Relaxed surfaces of Ag2Ga (P-62m)

Miller indices refer to the conventional cell with roughly a = 7.7 Å, c = 2.9 Å. A slab's termination, or an adsorbate's site, needn't be the most stable one. Unless it was free, the lattice is the bulk crystal's, which may come from another functional.

A (11-21) slab (24 Ag and 12 Ga atoms), relaxed in RPBE with the first 19 atoms held:
36
Lattice="8.5002 0 0 -2.6976 8.0609 0 0 0 22.7263" pbc="T T F"
Ga 5.775 8.022 5.976
Ag 4.126 5.731 6.273
Ag 2.705 0.221 6.419
Ag -0.649 2.636 6.419
Ag 2.371 3.293 6.691
Ag 5.736 0.433 6.803
Ga 5.223 3.278 6.768
Ag -1.409 5.577 6.803
Ga 1.451 5.993 6.768
Ga 1.035 1.438 8.329
Ag 5.18 7.196 8.593
Ag 3.832 1.718 8.792
Ag 0.413 4.179 8.792
Ag 3.418 4.748 8.99
Ag 6.84 1.957 9.188
Ag -0.315 7.107 9.188
Ga 6.32 4.844 9.518
Ga 2.588 7.531 9.518
Ga 2.07 2.876 10.708
Ag 0.432 0.599 11.001
Ag 4.85 3.162 11.142
Ag 1.459 5.602 11.142
Ag 4.441 6.169 11.444
Ag 3.396 0.488 11.517
Ag -0.615 3.375 11.517
Ga 6.291 0.837 11.91
Ga -1.203 6.232 11.91
Ga 3.087 4.288 13.434
Ag 1.469 2.04 13.508
Ag 5.848 4.575 13.578
Ag 2.483 6.998 13.578
Ag 5.543 7.7 13.774
Ag 4.492 1.898 13.89
Ag 0.374 4.862 13.89
Ga 7.282 2.296 14.196
Ga -0.134 7.634 14.196

A (11-21) slab with O added as an adsorbate (24 Ag, 12 Ga and 1 O atoms), relaxed in RPBE with the first 19 atoms held:
37
Lattice="8.5002 0 0 -2.6976 8.0609 0 0 0 22.7263" pbc="T T F"
Ga 5.775 8.022 5.976
Ag 4.126 5.731 6.273
Ag 2.705 0.221 6.419
Ag -0.649 2.636 6.419
Ag 2.371 3.293 6.691
Ag 5.736 0.433 6.803
Ga 5.223 3.278 6.768
Ag -1.409 5.577 6.803
Ga 1.451 5.993 6.768
Ga 1.035 1.438 8.329
Ag 5.18 7.196 8.593
Ag 3.832 1.718 8.792
Ag 0.413 4.179 8.792
Ag 3.418 4.748 8.99
Ag 6.84 1.957 9.188
Ag -0.315 7.107 9.188
Ga 6.32 4.844 9.518
Ga 2.588 7.531 9.518
Ga 2.07 2.876 10.708
Ag 0.436 0.584 10.932
Ag 1.447 5.621 11.09
Ag 4.864 3.155 11.15
Ag 4.465 6.172 11.413
Ag 3.398 0.527 11.511
Ag -0.623 3.37 11.557
Ga -1.156 6.286 11.844
Ga 6.296 0.869 11.862
Ga 3.126 4.32 13.212
Ag 1.484 2.08 13.462
Ag 5.914 4.751 13.535
Ag 2.553 7.031 13.535
Ag 5.602 7.721 13.739
Ag 0.481 4.916 13.83
Ag 4.316 1.791 13.948
Ga -0.096 7.598 14.181
Ga 7.504 2.229 14.339
O 5.991 2.972 14.995

A (11-21) slab with O added as an adsorbate (24 Ag, 12 Ga and 1 O atoms), relaxed in RPBE with the first 20 atoms held:
37
Lattice="8.5002 0 0 -2.6976 8.0609 0 0 0 22.7263" pbc="T T F"
Ga 7.297 2.324 6.003
Ga -0.112 7.658 6.003
Ag 4.515 1.931 6.311
Ag 0.398 4.894 6.311
Ag 5.56 7.724 6.476
Ag 1.485 2.062 6.735
Ag 5.865 4.627 6.664
Ag 2.527 7.031 6.664
Ga 3.108 4.317 6.793
Ga 6.32 0.908 8.329
Ga -1.145 6.282 8.329
Ag 3.418 0.484 8.659
Ag -0.625 3.395 8.659
Ag 4.453 6.186 8.857
Ag 4.868 3.155 9.056
Ag 1.448 5.617 9.056
Ag 0.413 0.573 9.255
Ga 2.07 2.876 9.518
Ga 6.32 4.844 10.708
Ga 2.588 7.531 10.708
Ag 6.804 1.968 10.977
Ag 3.44 4.73 11.116
Ag -0.299 7.124 11.077
Ag 0.375 4.228 11.427
Ag 3.893 1.711 11.475
Ag 5.201 7.208 11.574
Ga 1.052 1.443 11.892
Ga 1.457 6.038 13.235
Ag 5.799 0.429 13.417
Ag -1.491 5.483 13.393
Ag 2.333 3.321 13.477
Ga 5.182 3.258 13.463
Ag -0.657 2.639 13.73
Ag 4.055 5.691 13.841
Ag 2.928 0.38 13.855
Ga 5.548 8.059 14.402
O -1.407 7.286 14.938

A (11-21) slab with O added as an adsorbate (24 Ag, 12 Ga and 1 O atoms), relaxed in RPBE with the first 19 atoms held:
37
Lattice="8.5002 0 0 -2.6976 8.0609 0 0 0 22.7263" pbc="T T F"
Ga 5.775 8.022 5.976
Ag 4.126 5.731 6.273
Ag 2.705 0.221 6.419
Ag -0.649 2.636 6.419
Ag 2.371 3.293 6.691
Ag 5.736 0.433 6.803
Ga 5.223 3.278 6.768
Ag -1.409 5.577 6.803
Ga 1.451 5.993 6.768
Ga 1.035 1.438 8.329
Ag 5.18 7.196 8.593
Ag 3.832 1.718 8.792
Ag 0.413 4.179 8.792
Ag 3.418 4.748 8.99
Ag 6.84 1.957 9.188
Ag -0.315 7.107 9.188
Ga 6.32 4.844 9.518
Ga 2.588 7.531 9.518
Ga 2.07 2.876 10.708
Ag 0.48 0.58 11.104
Ag 1.556 5.593 11.131
Ag 4.866 3.191 11.193
Ag 4.545 6.201 11.321
Ag 3.427 0.551 11.445
Ag -0.608 3.358 11.525
Ga 6.337 0.804 11.755
Ga -1.021 6.245 11.863
Ag 2.855 2.64 13.397
Ag 6.027 4.735 13.517
Ag 1.939 7.306 13.717
Ag 0.725 4.682 13.804
Ag 5.634 1.949 14.045
Ag 4.746 7.402 14.022
Ga 3.424 5.097 14.098
Ga -0.579 7.977 14.055
Ga -0.163 2.295 14.456
O 0.648 0.657 14.972

A (11-21) slab (24 Ag and 12 Ga atoms), relaxed in RPBE with the first 19 atoms held:
36
Lattice="8.5002 0 0 -2.6976 8.0609 0 0 0 22.7263" pbc="T T F"
Ga 5.775 8.022 5.976
Ag 4.126 5.731 6.273
Ag 2.705 0.221 6.419
Ag -0.649 2.636 6.419
Ag 2.371 3.293 6.691
Ag 5.736 0.433 6.803
Ga 5.223 3.278 6.768
Ag -1.409 5.577 6.803
Ga 1.451 5.993 6.768
Ga 1.035 1.438 8.329
Ag 5.18 7.196 8.593
Ag 3.832 1.718 8.792
Ag 0.413 4.179 8.792
Ag 3.418 4.748 8.99
Ag 6.84 1.957 9.188
Ag -0.315 7.107 9.188
Ga 6.32 4.844 9.518
Ga 2.588 7.531 9.518
Ga 2.07 2.876 10.708
Ag 0.421 0.633 10.982
Ag 4.839 3.154 11.099
Ag 1.491 5.607 11.14
Ag 4.452 6.21 11.373
Ag 3.384 0.482 11.487
Ag -0.604 3.429 11.478
Ga -1.147 6.263 11.825
Ga 6.285 0.877 11.935
Ga 3.161 4.389 13.326
Ga 1.55 2.028 13.528
Ag 5.895 4.584 13.48
Ag 2.523 7.059 13.607
Ag 5.637 7.564 13.714
Ag 4.429 1.924 13.822
Ag 0.454 4.818 13.857
Ag 7.394 2.224 14.105
Ga -0.103 7.561 14.195

A (11-21) slab with CO added as an adsorbate (24 Ag, 1 C, 12 Ga and 1 O atoms), relaxed in RPBE with the first 19 atoms held:
38
Lattice="8.5002 0 0 -2.6976 8.0609 0 0 0 22.7263" pbc="T T F"
Ga 5.775 8.022 5.976
Ag 4.126 5.731 6.273
Ag 2.705 0.221 6.419
Ag -0.649 2.636 6.419
Ag 2.371 3.293 6.691
Ag 5.736 0.433 6.803
Ga 5.223 3.278 6.768
Ag -1.409 5.577 6.803
Ga 1.451 5.993 6.768
Ga 1.035 1.438 8.329
Ag 5.18 7.196 8.593
Ag 3.832 1.718 8.792
Ag 0.413 4.179 8.792
Ag 3.418 4.748 8.99
Ag 6.84 1.957 9.188
Ag -0.315 7.107 9.188
Ga 6.32 4.844 9.518
Ga 2.588 7.531 9.518
Ga 2.07 2.876 10.708
Ag 0.424 0.589 11.035
Ag 4.862 3.156 11.097
Ag 1.45 5.612 11.097
Ag 4.455 6.189 11.437
Ag 3.402 0.529 11.467
Ag -0.578 3.394 11.467
Ga 6.314 0.839 11.862
Ga -1.208 6.254 11.862
Ga 3.094 4.298 13.346
Ag 1.465 2.035 13.501
Ag 5.874 4.543 13.497
Ag 2.444 7.012 13.497
Ag 4.496 1.911 13.842
Ag 0.386 4.87 13.842
Ag 5.529 7.68 13.902
Ga 7.296 2.328 14.098
Ga -0.108 7.657 14.098
C 5.093 7.075 15.993
O 5.08 7.057 17.14

A (11-21) slab (30 Ag and 15 Ga atoms), relaxed in r2SCAN with the first 13 atoms held:
45
Lattice="8.2766 0 0 -2.6147 7.8528 0 0 0 24.8478" pbc="T T F"
Ga 6.17 4.731 10.683
Ga 2.539 7.348 10.683
Ga 2.031 2.818 11.843
Ag 0.421 0.583 12.093
Ag 4.745 3.094 12.299
Ag 1.436 5.48 12.299
Ag 4.366 6.056 12.478
Ag 3.351 0.476 12.687
Ag -0.607 3.329 12.687
Ga 6.17 0.904 13.004
Ga -1.091 6.139 13.004
Ga 3.047 4.226 14.165
Ag 1.436 1.992 14.415
Ga 5.639 7.821 7.296
Ag 4.045 5.611 7.572
Ag 2.646 0.226 7.699
Ag -0.622 2.582 7.699
Ga 5.101 3.206 7.906
Ag 2.346 3.254 7.915
Ga 1.43 5.853 7.906
Ag 5.606 0.44 8.027
Ag -1.354 5.458 8.027
Ga 1.042 1.445 9.502
Ag 3.796 1.725 9.903
Ag 0.437 4.147 9.903
Ag 5.071 7.033 9.858
Ag 3.356 4.654 10.23
Ag 6.653 1.939 10.383
Ag -0.262 6.925 10.383
Ag 5.742 4.506 14.606
Ag 2.461 6.871 14.606
Ag 5.345 7.413 14.897
Ag 4.341 1.887 14.96
Ag 0.419 4.714 14.96
Ga 7.153 2.235 15.36
Ga -0.139 7.493 15.36
Ga 4.04 5.604 16.847
Ag 2.462 3.415 16.877
Ag 6.067 0.384 16.991
Ag -1.553 5.878 16.991
Ag 0.788 1.093 17.111
Ag 5.405 3.274 17.256
Ag 1.399 6.163 17.256
Ga 3.534 1.024 17.556
Ga -0.145 3.676 17.556

A (11-21) slab (60 Ag and 30 Ga atoms), relaxed in r2SCAN with the first 32 atoms held:
90
Lattice="8.2766 0 0 -3.0472 15.7055 0 0 0 26.0087" pbc="T T F"
Ga 4.646 5.035 11.843
Ga -1.016 12.888 11.843
Ag 3.035 7.269 12.093
Ag -2.627 15.122 12.093
Ag 4.051 2.373 12.299
Ag -0.917 4.759 12.299
Ag -1.611 10.226 12.299
Ag 1.698 12.612 12.299
Ag 6.981 1.797 12.478
Ag 1.319 9.649 12.478
Ag 2.008 4.523 12.687
Ag 5.966 7.377 12.687
Ag 4.622 12.376 12.687
Ag 0.304 15.23 12.687
Ga 1.524 1.713 13.004
Ga 0.508 6.948 13.004
Ga 4.138 9.566 13.004
Ga 3.123 14.801 13.004
Ga 5.662 3.627 14.165
Ga 0 11.479 14.165
Ag 4.051 5.861 14.415
Ag -1.611 13.713 14.415
Ag 5.067 0.964 14.621
Ag 0.099 3.35 14.621
Ag -0.595 8.817 14.621
Ag 2.714 11.203 14.621
Ag 7.997 0.388 14.8
Ag 2.335 8.241 14.8
Ag 3.023 3.115 15.009
Ag 6.981 5.968 15.009
Ag 5.638 10.967 15.009
Ag 1.319 13.821 15.009
Ga 8.237 0.036 7.315
Ag 6.655 2.269 7.572
Ag 0.909 10.161 7.631
Ag 4.591 13.146 7.706
Ag -0.404 15.495 7.716
Ag 1.92 5.212 7.823
Ag 5.294 7.687 7.807
Ga -1.703 9.961 7.794
Ga 4.05 2.019 7.933
Ag 4.911 4.649 7.934
Ga -0.642 4.69 7.919
Ag -0.743 12.507 7.921
Ga 2.028 12.532 7.853
Ag 1.255 2.358 8.022
Ag 2.553 15.272 8.006
Ag -0.094 7.453 8.084
Ag 3.833 10.333 8.074
Ga 3.606 6.471 9.44
Ga -2.031 14.293 9.519
Ag 2.052 8.64 9.684
Ag 7.656 0.85 9.875
Ag 3.051 3.702 9.942
Ag 5.664 11.602 9.94
Ag 0.741 13.98 9.899
Ag 6.369 6.143 9.972
Ag 5.959 3.222 10.232
Ag 0.292 11.064 10.255
Ag 2.294 0.946 10.414
Ag 0.971 5.99 10.421
Ag 4.921 8.825 10.409
Ag 3.589 13.811 10.4
Ga 0.458 3.237 10.549
Ga 5.067 0.563 10.565
Ga -0.54 8.435 10.589
Ga 3.076 11.013 10.603
Ga 1.507 5.597 15.349
Ga 2.485 0.34 15.367
Ga 5.116 8.196 15.367
Ga 4.118 13.44 15.364
Ga 6.637 2.32 16.637
Ga 0.983 10.081 16.824
Ag 5.106 4.484 16.89
Ag -0.621 12.258 16.863
Ag 1.165 2.034 17.012
Ag 0.461 7.465 16.983
Ag 3.652 9.771 16.986
Ag 2.954 15.239 17.015
Ag 3.427 6.794 17.112
Ag -2.3 14.593 17.121
Ag 4.062 1.684 17.278
Ag -0.213 4.598 17.293
Ag -1.646 9.512 17.285
Ag 2.336 12.369 17.272
Ga 2.54 4.254 17.583
Ga 6.189 6.844 17.604
Ga 5.054 11.975 17.603
Ga 0.417 14.635 17.581
Ga 7.74 0.762 18.544

A (10-10) slab (12 Ag and 6 Ga atoms), relaxed in r2SCAN:
18
Lattice="2.8994 0 0 0 7.7522 0 0 0 25.993" pbc="T T F"
Ga 1.45 3.942 7.275
Ag 0 6.314 7.33
Ag 1.45 1.257 7.579
Ag 0 2.836 9.643
Ga 0 7.749 9.564
Ag 1.45 5.358 9.724
Ag 1.45 1.139 11.618
Ga 1.45 3.846 11.909
Ag 0 6.32 12.124
Ag 0 2.444 13.869
Ga 1.45 7.722 14.084
Ag 1.45 5.015 14.375
Ag 1.45 1.482 16.269
Ag 0 6.712 16.35
Ga 0 3.873 16.429
Ag 1.45 5.133 18.415
Ga 1.45 0.066 18.718
Ag 0 2.438 18.663

A (10-11) slab (48 Ag and 24 Ga atoms), relaxed in r2SCAN with the first 30 atoms held:
72
Lattice="8.2766 0 0 1.0157 13.699 0 0 0 25.0472" pbc="T T F"
Ag 6.579 0.433 10.67
Ga 5.154 2.732 10.749
Ag 2.948 7.282 10.67
Ga 1.524 9.581 10.749
Ga 1.016 0.538 11.193
Ag 7.973 3.028 11.193
Ga 5.662 7.388 11.193
Ag 4.343 9.877 11.193
Ga 1.524 5.194 11.636
Ga 6.17 12.044 11.636
Ag 2.627 2.725 11.715
Ag 7.273 9.574 11.715
Ag 4.343 5.094 12.16
Ag 8.989 11.944 12.16
Ag 7.273 5.576 12.524
Ag 3.642 12.426 12.524
Ag 4.67 0.881 12.887
Ag 1.04 7.731 12.887
Ag 7.594 0.971 13.332
Ag 3.964 7.821 13.332
Ga 6.17 3.27 13.411
Ga 2.539 10.12 13.411
Ga 2.031 1.077 13.855
Ag 0.712 3.566 13.855
Ga 6.678 7.926 13.855
Ag 5.358 10.415 13.855
Ga 2.539 5.733 14.298
Ga 7.185 12.582 14.298
Ag 3.642 3.263 14.377
Ag 8.288 10.113 14.377
Ag 5.26 4.549 7.453
Ag 7.237 6.68 7.792
Ag 3.665 13.599 7.847
Ga 4.176 2.215 8.084
Ag 1.897 6.795 8.089
Ag 6.574 13.635 8.104
Ga 8.813 9.052 8.171
Ga 4.609 7.006 8.324
Ga 0.01 0.048 8.493
Ag 6.96 2.466 8.513
Ag 3.285 9.337 8.55
Ga 0.462 4.625 8.643
Ga 5.141 11.492 8.777
Ag 1.578 2.268 8.976
Ag 6.228 9.105 8.969
Ag 3.208 4.58 9.449
Ag 7.949 11.4 9.374
Ag 2.569 11.846 9.793
Ag 6.28 5.019 9.955
Ag 3.648 0.358 10.362
Ag 8.276 7.179 10.352
Ag 5.388 5.64 14.665
Ag 1.711 12.502 14.723
Ag 4.655 12.928 15.089
Ag 8.364 6.143 15.267
Ag 5.761 1.528 15.596
Ag 2.057 8.293 15.668
Ag 0.318 1.561 16.082
Ag 4.922 8.418 16.062
Ga 7.242 3.825 16.33
Ga 3.584 10.641 16.357
Ag 1.751 4.115 16.501
Ag 6.397 10.929 16.536
Ga 7.641 8.482 16.58
Ga 2.964 1.71 16.694
Ga 3.504 6.234 16.853
Ag 4.639 3.839 16.952
Ag 1.002 10.678 16.954
Ga 8.202 13.097 16.968
Ag 6.298 6.213 17.208
Ag 2.762 13.052 17.255
Ag 5.652 13.503 17.579

A (30-32) slab (54 Ag and 27 Ga atoms), relaxed in r2SCAN:
81
Lattice="7.7522 0 0 0 15.9984 0 0 0 24.3533" pbc="T T F"
Ga 0.049 3.036 7.416
Ag 2.672 3.157 7.387
Ag 1.081 5.606 7.433
Ga 3.8 5.63 7.416
Ga 0.039 8.4 7.365
Ag 1.394 0.496 7.451
Ag 2.678 8.067 7.475
Ag 1.466 10.704 7.518
Ag 2.223 13.556 7.5
Ga 3.974 11.667 8.071
Ga 3.922 1.019 8.221
Ga 7.585 14.484 8.232
Ag 6.217 6.477 8.372
Ag 5.348 9.291 8.366
Ag 6.58 11.974 8.368
Ag 6.51 0.945 8.536
Ag 5.302 3.6 8.523
Ag 4.895 14.372 8.468
Ga 7.677 4.595 9.734
Ga 3.936 7.204 9.718
Ga 0.002 9.896 9.727
Ag 1.391 2.047 9.823
Ag 2.67 4.676 9.819
Ag 1.082 7.175 9.845
Ag 2.807 9.71 9.831
Ag 2.415 15.218 9.771
Ag 1.328 12.33 9.867
Ag 5.299 10.871 10.841
Ag 6.559 13.555 10.808
Ag 4.954 0.031 10.906
Ga 3.868 13.259 10.881
Ga 7.751 15.992 10.945
Ag 6.56 2.508 11.049
Ga 3.917 2.634 10.954
Ag 6.258 8.003 10.951
Ag 5.286 5.161 11.051
Ag 2.711 6.311 12.13
Ga 7.727 11.454 12.145
Ag 2.416 0.788 12.177
Ag 1.382 3.63 12.176
Ga 7.727 6.121 12.208
Ag 1.112 8.787 12.177
Ga 3.927 8.787 12.177
Ag 2.711 11.264 12.223
Ag 1.382 13.945 12.178
Ag 5.286 12.414 13.302
Ag 6.56 15.067 13.304
Ag 4.954 1.545 13.447
Ga 7.751 1.583 13.408
Ag 6.258 9.572 13.402
Ga 3.917 14.941 13.4
Ag 6.559 4.02 13.546
Ga 3.868 4.316 13.472
Ag 5.299 6.704 13.512
Ag 1.328 5.245 14.487
Ag 2.807 7.865 14.522
Ag 1.082 10.4 14.509
Ag 2.67 12.899 14.535
Ag 1.391 15.528 14.53
Ag 2.415 2.357 14.582
Ga 0.002 7.679 14.626
Ga 3.936 10.371 14.636
Ga 7.677 12.98 14.619
Ag 6.51 0.631 15.817
Ag 5.302 13.975 15.831
Ag 4.895 3.203 15.886
Ag 6.58 5.601 15.986
Ag 5.348 8.284 15.987
Ag 6.217 11.098 15.981
Ga 3.922 0.557 16.133
Ga 7.585 3.091 16.121
Ga 3.974 5.908 16.283
Ag 1.466 6.871 16.835
Ag 1.394 1.08 16.902
Ag 2.223 4.019 16.854
Ag 2.678 9.508 16.878
Ga 3.8 11.944 16.938
Ag 1.081 11.969 16.92
Ga 0.049 14.539 16.937
Ga 0.039 9.175 16.989
Ag 2.672 14.418 16.966
